Relaxed surfaces of Hg2Pd6B (Fm-3m)

Miller indices refer to the conventional cell with roughly a = 8.2 Å. A slab's termination, or an adsorbate's site, needn't be the most stable one. Unless it was free, the lattice is the bulk crystal's, which may come from another functional.

A (111) slab (2 B, 4 Hg and 12 Pd atoms), relaxed in RPBE:
18
Lattice="5.8988 0 0 -2.9494 5.1085 0 0 0 21.5336" pbc="T T F"
Hg 2.949 1.703 6.98
Pd 0 1.71 7.209
Pd -1.468 4.253 7.209
Pd 1.468 4.253 7.209
B 0 0 8.405
Pd 1.508 0.871 9.586
Pd 4.39 0.871 9.586
Hg 0 3.406 9.58
Pd 2.949 3.367 9.586
Pd 2.949 0.039 11.947
Pd 1.508 2.535 11.947
Pd 4.39 2.535 11.947
Hg 0 0 11.954
B 0 3.406 13.129
Pd 0 1.696 14.325
Pd -1.481 4.261 14.325
Pd 1.481 4.261 14.325
Hg 2.949 1.703 14.554

A (111) slab with C added as an adsorbate (6 B, 1 C, 12 Hg and 36 Pd atoms), relaxed in RPBE with the first 27 atoms held:
55
Lattice="0 10.217 0 -8.8482 5.1085 0 0 0 21.5336" pbc="T T F"
Hg -2.949 1.703 5.73
Hg -5.899 6.811 5.73
Hg 0 6.811 5.73
Pd 0 1.71 5.959
Pd -7.367 4.253 5.959
Pd -4.43 4.253 5.959
Pd -1.468 4.253 5.959
Pd -2.949 6.819 5.959
Pd -7.38 9.362 5.959
Pd -4.418 9.362 5.959
Pd -1.481 9.362 5.959
Pd -5.899 11.927 5.959
B 0 0 7.155
B -2.949 5.109 7.155
B -5.899 10.217 7.155
Pd -1.508 0.871 8.336
Hg -5.899 3.406 8.33
Pd -2.949 3.367 8.336
Hg 0 3.406 8.33
Pd -7.34 5.979 8.336
Pd -4.458 5.979 8.336
Pd -1.441 5.979 8.336
Pd -5.899 8.475 8.336
Hg -2.949 8.514 8.33
Pd 0 8.475 8.336
Pd -7.407 11.088 8.336
Pd -4.39 11.088 8.336
Hg 0 0 10.693
Pd -4.334 2.503 10.677
Pd -1.466 2.521 10.732
Pd -5.932 5.117 10.732
Hg -2.949 5.109 10.703
Pd 0 5.212 10.677
Pd -7.382 7.63 10.732
Pd -4.514 7.611 10.677
Pd -1.451 7.687 10.732
Hg -5.899 10.217 10.703
Pd -2.916 10.226 10.732
Pd -7.397 12.796 10.732
B -5.793 3.345 11.832
B 0 3.528 11.832
B -3.055 8.453 11.832
Pd -1.485 4.235 13.09
Pd -4.438 4.277 13.09
Pd -2.925 6.813 13.09
Pd -7.363 9.344 13.09
Pd -4.411 9.385 13.09
Pd -5.923 11.922 13.09
Hg -3.025 1.746 13.345
Pd 0 1.707 13.279
Pd -7.37 4.255 13.279
Hg 0 6.724 13.345
Hg -5.823 6.855 13.345
Pd -1.479 9.363 13.279
C 0 0 14.084

A (111) slab with C added as an adsorbate (6 B, 1 C, 12 Hg and 36 Pd atoms), relaxed in RPBE with the first 27 atoms held:
55
Lattice="0 10.217 0 -8.8482 5.1085 0 0 0 21.5336" pbc="T T F"
Hg -2.949 1.703 5.73
Hg -5.899 6.811 5.73
Hg 0 6.811 5.73
Pd 0 1.71 5.959
Pd -7.367 4.253 5.959
Pd -4.43 4.253 5.959
Pd -1.468 4.253 5.959
Pd -2.949 6.819 5.959
Pd -7.38 9.362 5.959
Pd -4.418 9.362 5.959
Pd -1.481 9.362 5.959
Pd -5.899 11.927 5.959
B 0 0 7.155
B -2.949 5.109 7.155
B -5.899 10.217 7.155
Pd -1.508 0.871 8.336
Hg -5.899 3.406 8.33
Pd -2.949 3.367 8.336
Hg 0 3.406 8.33
Pd -7.34 5.979 8.336
Pd -4.458 5.979 8.336
Pd -1.441 5.979 8.336
Pd -5.899 8.475 8.336
Hg -2.949 8.514 8.33
Pd 0 8.475 8.336
Pd -7.407 11.088 8.336
Pd -4.39 11.088 8.336
Pd -4.374 2.526 10.712
Pd -1.493 2.531 10.703
Hg -8.838 5.103 10.713
Hg -2.959 5.103 10.713
Pd -0.011 5.136 10.703
Pd -5.899 5.166 10.712
Pd -1.457 7.639 10.703
Pd -7.344 7.659 10.703
Pd -4.453 7.659 10.703
Hg -5.899 10.228 10.713
Pd -2.938 10.244 10.703
Pd -7.423 12.743 10.712
B -5.899 3.406 11.728
B 0 3.406 11.912
B -2.949 8.514 11.912
Pd -1.523 4.23 13.091
Pd -8.801 6.783 13.091
Pd -2.997 6.783 13.091
Pd -1.426 9.339 13.091
Pd -7.372 9.421 13.091
Pd -4.425 9.421 13.091
Pd -7.315 4.223 13.241
Pd -4.483 4.223 13.241
Pd -5.899 11.988 13.241
Hg -2.856 1.649 13.292
Hg -0.094 6.757 13.292
Hg -5.899 6.919 13.292
C -5.899 3.406 14.298

A (111) slab with CH3 added as an adsorbate (6 B, 1 C, 3 H, 12 Hg and 36 Pd atoms), relaxed in RPBE with the first 27 atoms held:
58
Lattice="0 10.217 0 -8.8482 5.1085 0 0 0 21.5336" pbc="T T F"
Hg -2.949 1.703 5.73
Hg -5.899 6.811 5.73
Hg 0 6.811 5.73
Pd 0 1.71 5.959
Pd -7.367 4.253 5.959
Pd -4.43 4.253 5.959
Pd -1.468 4.253 5.959
Pd -2.949 6.819 5.959
Pd -7.38 9.362 5.959
Pd -4.418 9.362 5.959
Pd -1.481 9.362 5.959
Pd -5.899 11.927 5.959
B 0 0 7.155
B -2.949 5.109 7.155
B -5.899 10.217 7.155
Pd -1.508 0.871 8.336
Hg -5.899 3.406 8.33
Pd -2.949 3.367 8.336
Hg 0 3.406 8.33
Pd -7.34 5.979 8.336
Pd -4.458 5.979 8.336
Pd -1.441 5.979 8.336
Pd -5.899 8.475 8.336
Hg -2.949 8.514 8.33
Pd 0 8.475 8.336
Pd -7.407 11.088 8.336
Pd -4.39 11.088 8.336
Hg 0 0 10.689
Pd -4.405 2.543 10.705
Pd -1.508 2.532 10.698
Pd -5.901 5.147 10.698
Hg -2.949 5.108 10.701
Pd 0 5.13 10.705
Pd -7.341 7.641 10.698
Pd -1.44 7.645 10.698
Pd -4.443 7.652 10.705
Hg -5.899 10.217 10.701
Pd -2.947 10.256 10.698
Pd -7.409 12.753 10.698
B -5.93 3.423 11.905
B 0 3.369 11.905
B -2.918 8.532 11.904
Pd 0 1.647 13.103
Pd -7.422 4.285 13.102
Pd -4.425 4.265 13.075
Pd -1.482 4.252 13.075
Pd -2.942 6.808 13.075
Pd -7.367 9.36 13.075
Pd -4.423 9.373 13.075
Pd -1.426 9.393 13.102
Pd -5.906 11.916 13.075
Hg -2.979 1.72 13.256
Hg -5.869 6.828 13.256
Hg 0 6.777 13.256
C 0 -0.001 14.959
H 0.001 1.02 15.379
H -0.884 9.706 15.378
H -7.965 14.813 15.379

A (111) slab with CH3 added as an adsorbate (6 B, 1 C, 3 H, 12 Hg and 36 Pd atoms), relaxed in RPBE with the first 27 atoms held:
58
Lattice="0 10.217 0 -8.8482 5.1085 0 0 0 21.5336" pbc="T T F"
Hg -2.949 1.703 5.73
Hg -5.899 6.811 5.73
Hg 0 6.811 5.73
Pd 0 1.71 5.959
Pd -7.367 4.253 5.959
Pd -4.43 4.253 5.959
Pd -1.468 4.253 5.959
Pd -2.949 6.819 5.959
Pd -7.38 9.362 5.959
Pd -4.418 9.362 5.959
Pd -1.481 9.362 5.959
Pd -5.899 11.927 5.959
B 0 0 7.155
B -2.949 5.109 7.155
B -5.899 10.217 7.155
Pd -1.508 0.871 8.336
Hg -5.899 3.406 8.33
Pd -2.949 3.367 8.336
Hg 0 3.406 8.33
Pd -7.34 5.979 8.336
Pd -4.458 5.979 8.336
Pd -1.441 5.979 8.336
Pd -5.899 8.475 8.336
Hg -2.949 8.514 8.33
Pd 0 8.475 8.336
Pd -7.407 11.088 8.336
Pd -4.39 11.088 8.336
Hg -0.004 0.002 10.688
Pd -4.404 2.543 10.695
Pd -1.504 2.533 10.698
Hg -2.946 5.112 10.702
Pd 0 5.125 10.71
Pd -5.895 5.154 10.689
Pd -7.344 7.636 10.71
Pd -4.438 7.655 10.71
Pd -1.436 7.65 10.71
Hg -5.9 10.212 10.702
Pd -2.946 10.253 10.698
Pd -7.411 12.745 10.689
B -5.926 3.421 11.888
B -0.004 3.36 11.917
B -2.912 8.54 11.917
Pd -0.012 1.627 13.127
Pd -7.404 4.275 13.06
Pd -4.428 4.272 13.07
Pd -1.483 4.254 13.077
Pd -2.936 6.816 13.082
Pd -7.371 9.352 13.082
Pd -4.426 9.374 13.077
Pd -1.416 9.414 13.127
Pd -5.914 11.915 13.07
Hg -3.002 1.733 13.226
Hg -5.872 6.824 13.26
Hg -8.846 11.891 13.26
C -0.335 0.193 15.074
H -8.273 5.792 15.448
H -0.304 9.378 15.448
H -1.202 0.694 15.519
